Relaxed structures: P4/nmm HfSiS(001) on Fm-3m CaS(100)

5 cells of HfSiS(001) on 4 of CaS(100), with [2-10] along [011]; the film is strained by +2.3% and +2.3% in the plane and −1.3% along its normal. The learned potential PET-MAD placed the film on the substrate, for up to three pairs of terminations. DFT then relaxed up to 6 Å on each side of the interface, with the rest of the substrate held and the rest of the film rigid, and the same atoms of each slab alone.

The interface (28 Ca, 20 Hf, 48 S and 20 Si atoms), relaxed in r2SCAN+rVV10:
116
Lattice="8.0386 0 0 0 8.0386 0 0 0 48" pbc="T T F"
S 2.013 2.008 6.912
S 6.032 2.008 6.912
S 2.013 6.027 6.912
S 6.032 6.027 6.912
Ca 0.003 4.017 6.994
Ca 4.023 4.017 6.994
Ca 0.003 8.036 6.994
Ca 4.023 8.036 6.994
S 0 -0.001 9.787
S 4.02 -0.001 9.787
Ca 2.012 2.009 9.752
Ca 6.031 2.009 9.752
S 0 4.019 9.787
S 4.02 4.019 9.787
Ca 2.012 6.028 9.752
Ca 6.031 6.028 9.752
Ca 0 0 12.61
Ca 4.019 0 12.61
S 2.01 2.01 12.61
S 6.029 2.01 12.61
Ca 0 4.019 12.61
Ca 4.019 4.019 12.61
S 2.01 6.029 12.61
S 6.029 6.029 12.61
S 0 0 15.452
S 4.019 0 15.452
Ca 2.01 2.01 15.452
Ca 6.029 2.01 15.452
S 0 4.019 15.452
S 4.019 4.019 15.452
Ca 2.01 6.029 15.452
Ca 6.029 6.029 15.452
Ca 0 0 18.294
Ca 4.019 0 18.294
S 2.01 2.01 18.294
S 6.029 2.01 18.294
Ca 0 4.019 18.294
Ca 4.019 4.019 18.294
S 2.01 6.029 18.294
S 6.029 6.029 18.294
S 0 -0.001 21.131
Ca 2.013 1.999 21.134
Ca 6.019 2.007 21.137
S 0 4.021 21.116
S 4.022 4.02 21.131
Ca 2.022 6.031 21.137
Ca 6.028 6.04 21.14
S 4.021 8.038 21.125
Ca 8.036 0.006 23.936
Ca 0.005 4.025 23.869
Ca 4.025 4.016 23.935
S 1.982 1.971 23.956
S 5.992 2.039 23.971
S 2.051 5.999 23.968
S 6.062 6.068 23.984
Ca 4.019 8.034 23.952
S 7.278 1.448 27.125
S 2.408 3.143 27.14
S 5.589 4.637 27.125
S 0.731 6.303 27.137
S 3.997 7.917 27.066
Hf 1.586 0.676 28.083
Hf 4.81 2.284 28.078
Hf 8.021 3.886 28.112
Hf 3.188 5.491 28.081
Hf 6.417 7.093 28.074
Si 5.61 0.666 30.184
Si 3.202 1.477 30.187
Si 0.792 2.276 30.196
Si 6.41 3.074 30.194
Si 4.001 3.887 30.191
Si 1.59 4.697 30.197
Si 7.208 5.495 30.194
Si 4.801 6.298 30.185
Si 2.392 7.106 30.187
Si 8.019 7.904 30.191
Hf 7.216 1.474 32.328
Hf 2.393 3.082 32.328
Hf 5.609 4.69 32.328
Hf 0.785 6.298 32.328
Hf 4.001 7.905 32.328
S 1.589 0.67 33.191
S 4.805 2.278 33.191
S 8.02 3.886 33.191
S 3.197 5.493 33.191
S 6.413 7.101 33.191
S 7.216 1.473 35.098
S 2.393 3.081 35.098
S 5.609 4.688 35.098
S 0.785 6.296 35.098
S 4.001 7.904 35.098
Hf 1.589 0.668 35.96
Hf 4.805 2.276 35.96
Hf 8.02 3.883 35.96
Hf 3.197 5.491 35.96
Hf 6.413 7.099 35.96
Si 5.607 0.669 38.072
Si 3.195 1.475 38.072
Si 0.783 2.277 38.072
Si 6.41 3.082 38.072
Si 3.999 3.884 38.072
Si 1.587 4.69 38.072
Si 7.214 5.492 38.072
Si 4.803 6.298 38.072
Si 2.391 7.1 38.072
Si 8.018 7.905 38.072
Hf 7.216 1.474 40.178
Hf 2.393 3.082 40.178
Hf 5.609 4.69 40.178
Hf 0.785 6.297 40.178
Hf 4.001 7.905 40.178
S 1.588 0.67 41.123
S 4.803 2.278 41.123
S 8.019 3.885 41.123
S 3.196 5.493 41.123
S 6.411 7.101 41.123

The strained slab of P4/nmm HfSiS(001) alone (20 Hf, 20 S and 20 Si atoms), relaxed in r2SCAN+rVV10:
60
Lattice="8.0386 0 0 0 8.0386 0 0 0 28" pbc="T T F"
S 7.22 1.473 6.969
S 2.397 3.08 6.969
S 5.612 4.688 6.969
S 0.789 6.296 6.969
S 4.004 7.904 6.969
Hf 1.593 0.669 7.944
Hf 4.808 2.277 7.944
Hf 8.024 3.884 7.944
Hf 3.201 5.492 7.944
Hf 6.416 7.1 7.944
Si 5.612 0.669 10.049
Si 3.2 1.472 10.049
Si 0.789 2.276 10.049
Si 6.416 3.08 10.049
Si 4.004 3.884 10.049
Si 1.593 4.688 10.049
Si 7.22 5.492 10.049
Si 4.808 6.295 10.049
Si 2.397 7.1 10.049
Si 8.024 7.903 10.049
Hf 7.22 1.472 12.184
Hf 2.397 3.08 12.184
Hf 5.612 4.687 12.184
Hf 0.789 6.295 12.184
Hf 4.005 7.903 12.184
S 1.593 0.668 13.046
S 4.809 2.275 13.046
S 8.024 3.883 13.046
S 3.201 5.491 13.046
S 6.416 7.099 13.046
S 7.22 1.47 14.954
S 2.397 3.078 14.954
S 5.612 4.686 14.954
S 0.789 6.294 14.954
S 4.005 7.901 14.954
Hf 1.593 0.666 15.816
Hf 4.809 2.273 15.816
Hf 8.024 3.881 15.816
Hf 3.201 5.489 15.816
Hf 6.416 7.096 15.816
Si 5.61 0.666 17.928
Si 3.199 1.472 17.928
Si 0.787 2.274 17.928
Si 6.414 3.08 17.928
Si 4.003 3.882 17.928
Si 1.591 4.688 17.928
Si 7.218 5.49 17.928
Si 4.806 6.295 17.928
Si 2.395 7.097 17.928
Si 8.022 7.903 17.928
Hf 7.22 1.472 20.033
Hf 2.397 3.08 20.033
Hf 5.612 4.687 20.033
Hf 0.789 6.295 20.033
Hf 4.005 7.903 20.033
S 1.592 0.668 20.979
S 4.807 2.275 20.979
S 8.023 3.883 20.979
S 3.2 5.491 20.979
S 6.415 7.099 20.979
